Relaxed surfaces of SnCaTe2 (C2/c)

Miller indices refer to the conventional cell with roughly a = 15.6 Å, b = 9.0 Å, c = 7.8 Å, beta = 109.5°. A slab's termination, or an adsorbate's site, needn't be the most stable one. Unless it was free, the lattice is the bulk crystal's, which may come from another functional.

A (20-1) slab (8 Ca, 8 Sn and 16 Te atoms), relaxed in r2SCAN+rVV10:
32
Lattice="9.0101 0 0 -4.5051 8.9847 0 0 0 24.6045" pbc="T T F"
Te 1.07 3.361 7.49
Te 5.744 3.39 7.483
Te 1.13 7.87 7.468
Te -3.344 7.873 7.55
Sn 3.373 1.086 7.692
Ca 7.886 1.086 7.663
Sn 3.26 5.536 7.653
Ca -1.078 5.649 7.713
Sn 5.72 3.38 10.479
Sn -3.418 7.893 10.537
Ca 1.096 3.345 10.626
Te 3.341 5.582 10.589
Ca 1.147 7.88 10.629
Te 3.377 1.14 10.667
Te 7.898 1.106 10.741
Te -1.095 5.623 10.797
Te 1.095 7.853 13.808
Te 1.128 3.351 13.937
Te 5.618 3.385 13.864
Ca 3.409 1.146 13.979
Ca -1.147 5.596 13.976
Te -3.341 7.894 14.015
Sn 7.796 1.112 14.125
Sn 3.418 5.583 14.067
Sn 1.132 3.405 16.913
Ca 5.629 3.405 16.942
Ca 1.078 7.826 16.891
Sn -3.26 7.94 16.951
Te 3.435 1.131 17.115
Te 7.771 1.101 17.122
Te -1.13 5.606 17.137
Te 3.344 5.602 17.054

A (110) slab (8 Ca, 8 Sn and 16 Te atoms), relaxed in r2SCAN+rVV10:
32
Lattice="7.7902 0 0 2.6077 8.6117 0 0 0 30.3898" pbc="T T F"
Sn 3.544 2.51 7.869
Te 7.162 8.455 8.44
Te 5.865 4.063 8.471
Ca 7.016 1.392 9.511
Sn 8.366 5.854 9.578
Te 1.922 2.937 10.377
Te 3.206 7.278 10.387
Ca 3.266 0.186 11.283
Ca 4.531 4.532 11.259
Te 7.178 6.055 12.257
Te 5.834 1.791 12.38
Sn 9.889 7.631 13.19
Ca 8.439 3.334 13.319
Te 1.991 0.593 14.181
Te 3.272 4.883 14.204
Sn 4.55 2.106 15.119
Sn 5.848 6.506 15.27
Te 7.126 3.728 16.186
Te 8.407 8.019 16.208
Ca 1.959 5.278 17.071
Sn 0.509 0.981 17.199
Te 4.564 6.821 18.01
Te 3.22 2.557 18.133
Ca 5.866 4.079 19.131
Ca 7.132 8.426 19.107
Te 7.192 1.333 20.002
Te 8.476 5.675 20.013
Sn 2.032 2.758 20.812
Ca 3.382 7.22 20.879
Te 4.533 4.549 21.918
Te 3.236 0.157 21.95
Sn 6.854 6.102 22.52

A (111) slab (12 Ca, 12 Sn and 24 Te atoms), relaxed in r2SCAN+rVV10:
48
Lattice="8.9979 0 0 2.2535 11.6958 0 0 0 29.6742" pbc="T T F"
Sn 8.992 11.24 7.713
Te 6.818 9.409 8.047
Te 2.258 9.454 8.079
Sn 4.524 7.326 8.925
Ca 9.027 7.389 8.852
Te 6.789 5.136 9.338
Te 2.27 5.172 9.301
Ca 4.476 3.099 10.048
Ca 9.066 3.063 10.113
Te 6.758 0.893 10.413
Te 2.264 0.909 10.467
Sn 2.358 10.351 10.966
Ca 6.751 10.441 11.008
Te 4.527 8.242 11.729
Te 9.011 8.246 11.81
Sn 6.844 6.026 12.297
Sn 2.213 6.014 12.396
Te 4.506 3.899 13.047
Te 9.013 3.918 13.077
Ca 2.271 1.657 13.543
Sn 6.742 1.637 13.681
Te 6.771 11.23 14.154
Te 2.269 11.256 14.221
Ca 9.021 9.127 14.803
Ca 4.513 9.089 14.871
Te 2.266 6.96 15.453
Te 6.763 6.986 15.52
Sn 4.538 4.883 15.993
Ca 9.009 4.863 16.131
Te 2.267 2.602 16.597
Te 6.774 2.621 16.628
Sn 9.067 0.506 17.278
Sn 4.436 0.494 17.377
Te 4.523 9.97 17.864
Te 9.007 9.974 17.945
Ca 6.783 7.775 18.667
Sn 2.177 7.865 18.709
Te 9.016 5.611 19.207
Te 4.522 5.627 19.261
Ca 6.804 3.421 19.626
Ca 2.214 3.458 19.562
Te 4.492 1.384 20.337
Te 9.011 1.348 20.374
Sn 9.01 10.89 20.749
Ca 4.507 10.827 20.823
Te 2.278 8.762 21.595
Te 6.716 8.807 21.627
Sn 4.541 6.976 21.961
